Relaxed structures: InAs0.9375Sb0.0625/In0.0625Al0.9375As0.5625Sb0.4375 on GaSb(001)

Each layer is strained to the substrate's lattice, and an alloy is one quasirandom cell.

A superlattice of the two layers (Al22As38In26Sb10), relaxed in r2SCAN:
96
Lattice="8.6394 0 0 0 8.6394 0 0 0 35.4351" pbc="T T T"
In 4.348 0.008 0.723
In 4.32 4.311 0.736
In 8.608 0.072 0.781
In 0 4.243 0.751
As 2.176 0.01 2.25
As 6.461 0.01 2.305
As 2.167 4.308 2.269
As 6.473 4.309 2.273
In 2.189 2.154 3.798
In 6.45 2.169 3.818
In 2.157 6.484 3.785
In 6.481 6.471 3.805
As 0.004 2.161 5.283
As 0.004 6.478 5.328
As 4.314 6.476 5.332
As 4.315 2.163 5.366
In 0 0.025 6.826
In 0.002 4.295 6.832
In 4.317 4.328 6.884
In 4.319 8.63 6.877
As 2.136 0.02 8.378
As 6.502 0.02 8.38
As 2.137 4.298 8.386
As 6.501 4.299 8.387
In 2.065 6.481 9.865
In 6.574 6.483 9.872
In 2.151 2.157 9.95
In 6.487 2.155 9.957
As 4.314 2.149 11.485
As 0.004 2.157 11.501
As 0.005 6.481 11.498
Sb 4.314 6.49 11.486
In 0.016 0 13.04
In 0.002 4.318 13.035
In 4.302 0.09 13.127
In 4.318 4.229 13.09
As 2.134 0.014 14.649
As 6.502 0.013 14.583
As 2.154 4.305 14.592
As 6.485 4.305 14.581
In 6.498 2.156 16.112
In 2.186 6.452 16.144
In 6.452 6.482 16.092
In 2.145 2.187 16.164
As 8.612 6.38 17.618
As 4.347 2.15 17.668
As 8.615 2.252 17.674
As 4.345 6.489 17.71
Al 4.336 0.025 19.015
Al 4.42 4.295 18.969
Al 8.524 4.331 19.014
In 8.629 8.619 19.055
As 2.282 0.016 20.435
Sb 2.173 4.314 20.418
As 6.451 4.308 20.434
As 6.362 0.009 20.454
Al 6.367 6.498 21.743
Al 6.449 2.134 21.793
Al 2.285 6.598 21.809
Al 2.186 2.051 21.858
As 8.625 2.088 23.137
As 4.332 2.118 23.169
As 4.341 6.528 23.196
Sb 8.631 6.524 23.195
Al 4.32 4.312 24.402
Al 0.002 4.174 24.503
Al 4.336 0.021 24.586
Al 8.625 0.119 24.683
As 2.196 0.048 25.982
As 6.444 0.051 25.973
Sb 2.205 4.285 25.986
Sb 6.438 4.286 25.984
Al 6.455 6.613 27.342
Al 2.184 6.594 27.368
Al 6.348 2.041 27.462
Al 2.299 2.058 27.485
As 4.341 2.088 28.942
Sb 8.627 2.182 28.86
Sb 4.337 6.532 28.944
Sb 8.621 6.456 28.86
Al 4.416 4.192 30.305
Al 8.516 4.313 30.422
Al 4.331 0.111 30.476
In 8.637 0.004 30.583
Sb 2.189 4.291 31.797
As 6.424 4.28 31.81
As 2.302 0.046 31.939
As 6.342 0.034 31.944
Al 6.333 6.462 33.147
Al 2.319 6.563 33.223
Al 2.18 2.094 33.337
Al 6.45 2.171 33.258
Sb 8.626 6.491 34.531
As 8.617 2.144 34.572
As 4.336 2.169 34.619
As 4.347 6.471 34.625
